Relaxed point defects in Sm3SiS6Cl (P21)

Each is one defect in a periodic cell, named by the atoms that it adds and removes. Nearby atoms may have rearranged, and its site needn't be the most stable one. Unless it was free, the lattice is the bulk crystal's, which may come from another functional.

Cl in place of one S atom (Cl13S71Si12Sm36, charge +1), relaxed in r2SCAN:
132
Lattice="9.8892 -11.4116 0.009 4.7583 11.4116 -8.7661 5.131 11.4116 8.7751" pbc="T T T"
S 9.454 7.012 -7.835
Sm 11.718 2.828 -7.732
S 6.526 11.251 -7.306
Sm 7.148 8.536 -6.704
Cl 14.334 2.593 -6.574
S 4.414 8.416 -6.491
Si 9.753 0.471 -5.884
S 9.768 4.086 -5.879
Si 9.743 6.182 -5.885
S 9.778 9.788 -5.868
Sm 14.261 -0.195 -5.592
Sm 14.292 5.846 -5.529
S 11.619 1.298 -5.255
S 11.588 7.017 -5.227
S 8.267 1.316 -4.608
S 8.256 7.017 -4.604
S 8.268 12.725 -4.596
S 6.392 4.161 -4.157
S 16.259 4.16 -4.207
S 6.408 9.844 -4.144
S 12.951 4.143 -3.615
S 12.945 -1.602 -3.503
S 3.054 4.132 -3.529
S 12.95 9.854 -3.533
Sm 10.259 -2.882 -3.175
Sm 10.274 2.835 -3.188
Sm 10.263 8.539 -3.17
Sm 10.28 14.233 -3.165
S 4.872 1.221 -2.888
S 14.749 1.219 -2.942
Si 4.907 3.315 -2.875
Si 14.783 3.315 -2.915
S 4.876 6.915 -2.882
S 14.767 6.95 -2.861
Si 4.919 9.007 -2.859
Si 14.803 9.048 -2.872
S 10.227 -5.862 -2.281
S 10.239 -0.149 -2.298
S 10.233 5.555 -2.296
S 10.223 11.26 -2.282
S 10.226 16.966 -2.295
Sm 7.522 -0.01 -2.057
Sm 7.519 5.687 -2.052
Sm 7.508 11.408 -2.05
Sm 7.51 17.096 -2.077
S 8.144 -3.029 -1.414
S 8.147 2.688 -1.442
S 8.137 8.389 -1.429
S 18.03 8.391 -1.435
S 8.132 14.113 -1.45
Sm 2.822 -0.035 -1.086
Sm 12.714 -0.022 -1.088
Sm 2.816 5.674 -1.086
Sm 12.701 5.668 -1.094
Sm 12.698 11.381 -1.081
Sm 12.7 17.095 -1.079
S 15.084 4.147 -0.968
S 5.213 -1.545 -0.932
S 5.206 4.151 -0.927
S 5.208 9.866 -0.924
S 15.097 9.874 -0.924
Cl 11.867 2.691 -0.781
Cl 11.854 8.382 -0.761
Cl 11.85 14.096 -0.751
Cl 11.838 -3.036 -0.746
Cl 1.962 2.673 -0.749
Cl 7.961 -5.929 0.817
Cl 7.938 -0.161 0.769
Cl 7.928 5.534 0.772
Cl 7.93 11.241 0.767
Cl 17.812 11.237 0.77
Cl 7.924 16.946 0.756
S 4.709 1.3 0.94
S 14.575 1.31 0.944
S 4.673 7.014 0.936
S 14.563 7.003 0.942
S 14.547 12.707 0.94
Sm 7.061 -2.859 1.094
Sm 7.094 2.823 1.084
Sm 7.072 8.531 1.093
Sm 16.941 8.511 1.074
Sm 7.065 14.239 1.085
S 11.611 -5.916 1.445
S 11.639 -0.142 1.436
S 11.638 5.539 1.432
S 11.637 11.247 1.449
S 11.635 16.962 1.449
Sm 2.509 2.85 2.045
Sm 12.299 -2.817 2.051
Sm 12.276 2.852 2.062
Sm 12.264 8.547 2.066
Sm 12.25 14.256 2.074
S 9.566 -2.953 2.289
S 9.563 2.711 2.301
S 9.549 8.407 2.303
S 9.54 14.124 2.297
Si 5.002 0.469 2.896
Si 14.871 0.476 2.894
S 5.041 4.081 2.895
S 14.911 4.082 2.903
Si 4.977 6.182 2.881
Si 14.866 6.177 2.894
S 5.026 9.791 2.898
S 14.924 9.79 2.898
Sm 9.524 -0.002 3.197
Sm 9.524 5.686 3.191
Sm 9.51 11.383 3.189
Sm 9.506 17.08 3.191
S 6.848 1.292 3.548
S 6.828 6.99 3.542
S 16.721 6.991 3.546
S 6.833 12.703 3.541
S 13.38 1.319 4.172
S 3.482 7.023 4.152
S 13.378 7.02 4.175
S 11.535 -1.529 4.612
S 11.541 4.171 4.624
S 11.535 9.872 4.617
S 8.194 4.145 5.24
S 8.192 9.842 5.241
Sm 15.395 2.829 5.596
Sm 5.509 8.537 5.589
S 10.006 1.231 5.891
Si 10.045 3.324 5.887
S 10.006 6.932 5.89
Si 10.046 9.027 5.894
S 5.474 11.265 6.483
Sm 12.65 -0.015 6.714
Sm 12.648 5.696 6.737
S 13.277 2.682 7.366
S 10.331 4.163 7.844
Cl 7.091 8.393 8.018

S in place of one Cl atom (Cl11S73Si12Sm36, charge -1), relaxed in r2SCAN:
132
Lattice="9.8892 -11.4116 0.009 4.7583 11.4116 -8.7661 5.131 11.4116 8.7751" pbc="T T T"
S 9.445 7.028 -7.819
Sm 11.83 2.838 -7.651
S 6.515 11.253 -7.324
Sm 7.138 8.558 -6.696
S 14.326 2.697 -6.482
S 4.42 8.421 -6.476
S 9.793 4.093 -5.854
Si 9.749 6.182 -5.874
S 9.782 9.796 -5.859
Si 9.75 0.485 -5.848
Sm 14.274 -0.012 -5.568
Sm 4.388 5.703 -5.576
Sm 14.295 5.704 -5.58
S 11.602 1.304 -5.195
S 11.601 7.006 -5.223
S 8.272 1.337 -4.57
S 8.258 7.033 -4.598
S 8.261 12.736 -4.596
S 6.397 4.184 -4.151
S 16.32 4.189 -4.168
S 6.395 9.882 -4.15
S 12.985 4.16 -3.585
S 12.943 -1.526 -3.514
S 3.057 4.155 -3.54
S 12.958 9.853 -3.525
Sm 10.266 -2.857 -3.159
Sm 10.289 8.527 -3.158
Sm 10.28 14.248 -3.164
Sm 10.343 2.835 -3.054
S 4.869 1.243 -2.885
S 14.811 1.249 -2.912
Si 4.907 3.339 -2.877
Si 14.823 3.343 -2.894
S 14.759 6.936 -2.874
S 4.868 6.96 -2.88
Si 14.806 9.027 -2.869
Si 4.898 9.06 -2.862
S 10.223 -5.857 -2.279
S 10.217 -0.157 -2.255
S 10.229 5.601 -2.292
S 10.238 11.262 -2.275
S 10.238 16.979 -2.279
Sm 7.521 5.705 -2.053
Sm 7.521 17.128 -2.058
Sm 7.514 0.007 -2.047
Sm 7.519 11.411 -2.048
S 8.133 -3.027 -1.418
S 8.118 2.7 -1.417
S 8.143 8.411 -1.43
S 18.038 8.408 -1.416
S 8.174 14.102 -1.42
Sm 2.823 -0.016 -1.084
Sm 12.704 0.118 -1.077
Sm 2.818 5.691 -1.094
Sm 12.715 11.38 -1.066
Sm 12.717 17.099 -1.065
S 15.165 4.178 -0.953
Sm 12.686 5.552 -1.042
S 5.209 -1.533 -0.925
S 5.201 4.175 -0.931
S 5.197 9.908 -0.923
S 15.107 9.872 -0.922
Cl 11.853 -3.043 -0.76
Cl 1.965 2.68 -0.772
S 11.938 2.752 -0.777
Cl 11.873 8.374 -0.747
Cl 11.864 14.095 -0.738
Cl 7.935 -5.868 0.773
Cl 7.933 -0.163 0.782
Cl 7.925 5.55 0.778
Cl 7.942 11.25 0.779
Cl 17.814 11.245 0.788
Cl 7.939 16.953 0.779
S 4.69 1.316 0.947
S 4.689 7.027 0.943
S 14.612 1.306 0.969
S 14.575 7.008 0.955
S 14.582 12.723 0.972
Sm 7.075 -2.867 1.103
Sm 7.07 2.842 1.106
Sm 16.955 8.537 1.109
Sm 7.067 8.551 1.094
Sm 7.083 14.245 1.099
S 11.652 -5.861 1.441
S 11.646 -0.164 1.449
S 11.626 5.592 1.489
S 11.65 11.245 1.454
S 11.646 16.956 1.457
Sm 12.255 2.848 1.969
Sm 12.286 -2.83 2.056
Sm 2.387 2.857 2.057
Sm 12.265 8.539 2.076
Sm 12.287 14.257 2.091
S 9.569 -2.991 2.295
S 9.538 2.72 2.32
S 9.544 8.43 2.309
S 9.565 14.13 2.301
Si 4.99 0.478 2.895
Si 14.885 0.483 2.915
S 5.027 4.094 2.907
S 14.911 4.09 2.9
Si 4.984 6.19 2.89
Si 14.879 6.183 2.904
S 5.036 9.798 2.915
S 14.914 9.799 2.917
Sm 9.529 -0.003 3.197
Sm 9.507 5.693 3.209
Sm 9.525 11.402 3.194
S 6.833 7.007 3.549
S 6.839 1.295 3.553
S 16.729 7.006 3.564
S 6.849 12.712 3.563
S 13.38 1.334 4.163
S 3.496 7.042 4.162
S 13.394 7.031 4.187
S 11.535 -1.53 4.62
S 11.527 4.176 4.621
S 11.533 9.883 4.627
S 8.193 9.859 5.246
S 8.193 4.148 5.258
Sm 15.384 2.843 5.597
Sm 5.513 8.548 5.598
S 10.004 1.238 5.896
Si 10.052 3.335 5.904
S 10.002 6.946 5.896
Si 10.043 9.041 5.903
S 5.47 11.268 6.49
Sm 12.645 0.007 6.72
Sm 12.641 5.696 6.723
S 13.269 2.694 7.357
S 10.341 4.167 7.856
Cl 7.098 8.394 8.018
